Relaxed crystal structures

Al5Sb4P (I4/mmm), relaxed in r2SCAN+rVV10:
{"group": "I4/mmm", "cell": {"a": 3.943, "c": 28.235}, "sites": [["Al", "2a", 0, 0, 0], ["Al", "4e", 0, 0, 0.2002], ["Al", "4e", 0, 0, 0.4137], ["Sb", "4e", 0, 0, 0.0994], ["Sb", "4e", 0, 0, 0.3017], ["P", "2b", 0, 0, 0.5]]}

Al5Sb4P (I-4), relaxed in r2SCAN+rVV10:
{"group": "I-4", "cell": {"a": 9.502, "c": 6.013}, "sites": [["P", "2a", 0, 0, 0], ["Sb", "8g", 0.2058, 0.399, 0.0009], ["Al", "8g", 0.0924, 0.1861, 0.2265], ["Al", "2d", 0, 0.5, 0.75]]}

Al5Sb4P (P21), relaxed in r2SCAN+rVV10:
{"group": "P2_1", "cell": {"a": 7.336, "b": 6.988, "c": 11.214, "beta": 109.16}, "sites": [["P", "2a", 0.7302, 0.375, 0.7995], ["Sb", "2a", 0.9394, 0.373, 0.1908], ["Sb", "2a", 0.135, 0.3728, 0.6063], ["Sb", "2a", 0.3314, 0.3743, 0.0013], ["Sb", "2a", 0.531, 0.3735, 0.4029], ["Al", "2a", 0.7264, 0.0317, 0.7979], ["Al", "2a", 0.9619, 0.9911, 0.1972], ["Al", "2a", 0.1301, -0.0068, 0.6039], ["Al", "2a", 0.3334, 0.9918, 0.018], ["Al", "2a", 0.5154, 0.9925, 0.3831]]}

Al5Sb4P (Cmc21), relaxed in r2SCAN+rVV10:
{"group": "Cmc2_1", "cell": {"a": 21.239, "b": 7.327, "c": 6.979}, "sites": [["P", "4a", 0, 0.3454, 0.36], ["Sb", "8b", 0.1955, 0.3323, 0.3541], ["Sb", "8b", 0.4056, 0.3322, 0.3575], ["Al", "4a", 0, 0.3592, 0.0108], ["Al", "8b", 0.1999, 0.3265, 0.9755], ["Al", "8b", 0.4108, 0.3213, 0.9745]]}

Al5Sb4P (P-4m2), relaxed in r2SCAN+rVV10:
{"group": "P-4m2", "cell": {"a": 4.262, "c": 119.859}, "sites": [["Al", "1a", 0, 0, 0], ["P", "2g", 0, 0.5, 0.0101], ["Al", "2f", 0.5, 0.5, 0.0202], ["P", "2g", 0.5, 0, 0.0302], ["Al", "2e", 0, 0, 0.0403], ["P", "2g", 0, 0.5, 0.0504], ["Al", "2f", 0.5, 0.5, 0.0605], ["P", "2g", 0.5, 0, 0.0706], ["Al", "2e", 0, 0, 0.0808], ["Sb", "2g", 0, 0.5, 0.0939], ["Al", "2f", 0.5, 0.5, 0.1069], ["Sb", "2g", 0.5, 0, 0.12], ["Al", "2e", 0, 0, 0.1331], ["Sb", "2g", 0, 0.5, 0.1462], ["Al", "2f", 0.5, 0.5, 0.1593], ["Sb", "2g", 0.5, 0, 0.1724], ["Al", "2e", 0, 0, 0.1855], ["Sb", "2g", 0, 0.5, 0.1986], ["Al", "2f", 0.5, 0.5, 0.2118], ["Sb", "2g", 0.5, 0, 0.2249], ["Al", "2e", 0, 0, 0.238], ["Sb", "2g", 0, 0.5, 0.2511], ["Al", "2f", 0.5, 0.5, 0.2642], ["Sb", "2g", 0.5, 0, 0.2773], ["Al", "2e", 0, 0, 0.2904], ["Sb", "2g", 0, 0.5, 0.3035], ["Al", "2f", 0.5, 0.5, 0.3166], ["Sb", "2g", 0.5, 0, 0.3297], ["Al", "2e", 0, 0, 0.3428], ["Sb", "2g", 0, 0.5, 0.3559], ["Al", "2f", 0.5, 0.5, 0.369], ["Sb", "2g", 0.5, 0, 0.3821], ["Al", "2e", 0, 0, 0.3952], ["Sb", "2g", 0, 0.5, 0.4083], ["Al", "2f", 0.5, 0.5, 0.4214], ["Sb", "2g", 0.5, 0, 0.4345], ["Al", "2e", 0, 0, 0.4476], ["Sb", "2g", 0, 0.5, 0.4607], ["Al", "2f", 0.5, 0.5, 0.4738], ["Sb", "2g", 0.5, 0, 0.4869], ["Al", "1d", 0, 0, 0.5]]}

Al5Sb4P (C2), relaxed in r2SCAN+rVV10:
{"group": "C2", "cell": {"a": 13.431, "b": 6.014, "c": 13.452, "beta": 89.91}, "sites": [["Sb", "2a", 0, 0, 0], ["Sb", "4c", 0.3, 0.0005, 0.0987], ["P", "4c", 0.5986, 0.0007, 0.1989], ["Sb", "4c", 0.9009, -0.0017, 0.2957], ["Sb", "4c", 0.1997, -0.0013, 0.3925], ["Sb", "2b", 0, 0.5018, 0.5], ["Al", "4c", 0.5518, 0.2306, 0.3384], ["Al", "4c", 0.6479, 0.232, 0.0608], ["Al", "4c", 0.7398, 0.7738, 0.2415], ["Al", "4c", 0.4594, 0.7698, 0.1528], ["Al", "4c", 0.8511, 0.2424, 0.4505]]}

Al5Sb4P (P21), relaxed in r2SCAN+rVV10:
{"group": "P2_1", "cell": {"a": 7.348, "b": 13.928, "c": 11.228, "beta": 109.1}, "sites": [["P", "2a", 0.4637, 0.1875, 0.5991], ["Sb", "2a", 0.6718, 0.1873, -0.0056], ["Sb", "2a", 0.8704, 0.1881, 0.4044], ["Sb", "2a", 0.0601, 0.188, 0.8002], ["Sb", "2a", 0.2642, 0.1881, 0.2004], ["P", "2a", -0.0011, 0.4379, -0.0005], ["Sb", "2a", 0.2039, 0.4368, 0.3937], ["Sb", "2a", 0.402, 0.4328, 0.8025], ["Sb", "2a", 0.5979, 0.4413, 0.1979], ["Sb", "2a", 0.7962, 0.4367, 0.6054], ["Al", "2a", 0.461, 0.0143, 0.5971], ["Al", "2a", 0.6952, 0.9954, 0.0019], ["Al", "2a", 0.8657, 0.9978, 0.4022], ["Al", "2a", 0.0632, 0.9964, 0.8176], ["Al", "2a", 0.2495, 0.9971, 0.1818], ["Al", "2a", 0.0034, 0.2664, 0.0012], ["Al", "2a", 0.2207, 0.2464, 0.415], ["Al", "2a", 0.399, 0.2426, 0.7837], ["Al", "2a", 0.6026, 0.2509, 0.1984], ["Al", "2a", 0.7712, 0.2457, 0.5999]]}

Al5Sb4P (Cc), relaxed in r2SCAN+rVV10:
{"group": "Cc", "cell": {"a": 21.187, "b": 7.333, "c": 10.986, "beta": 140.48}, "sites": [["P", "4a", 0, 0.3319, 0], ["Sb", "4a", 0.1999, 0.3372, 0.0048], ["Sb", "4a", 0.4071, 0.3285, 0.0139], ["Sb", "4a", 0.5959, 0.3289, -0.0073], ["Sb", "4a", 0.8005, 0.3377, -0.0037], ["Al", "4a", 0.86, 0.3306, 0.6536], ["Al", "4a", 0.0505, 0.3626, 0.6224], ["Al", "4a", 0.2553, 0.3256, 0.6364], ["Al", "4a", 0.4535, 0.3223, 0.6138], ["Al", "4a", 0.637, 0.3279, 0.6138]]}

Al5Sb4P (Pna21), relaxed in r2SCAN+rVV10:
{"group": "Pna2_1", "cell": {"a": 7.338, "b": 21.189, "c": 6.985}, "sites": [["P", "4a", 0.8294, 0.8993, 0.375], ["Sb", "4a", 0.8443, 0.0949, 0.3734], ["Sb", "4a", 0.8319, 0.3024, 0.3725], ["Sb", "4a", 0.8303, 0.5021, 0.3743], ["Sb", "4a", 0.8287, 0.7006, 0.3739], ["Al", "4a", 0.8272, 0.9016, 0.0317], ["Al", "4a", 0.8642, 0.1012, 0.9915], ["Al", "4a", 0.3246, 0.0093, 0.9922], ["Al", "4a", 0.3251, 0.192, 0.9913], ["Al", "4a", 0.8278, 0.6976, 0.9938]]}
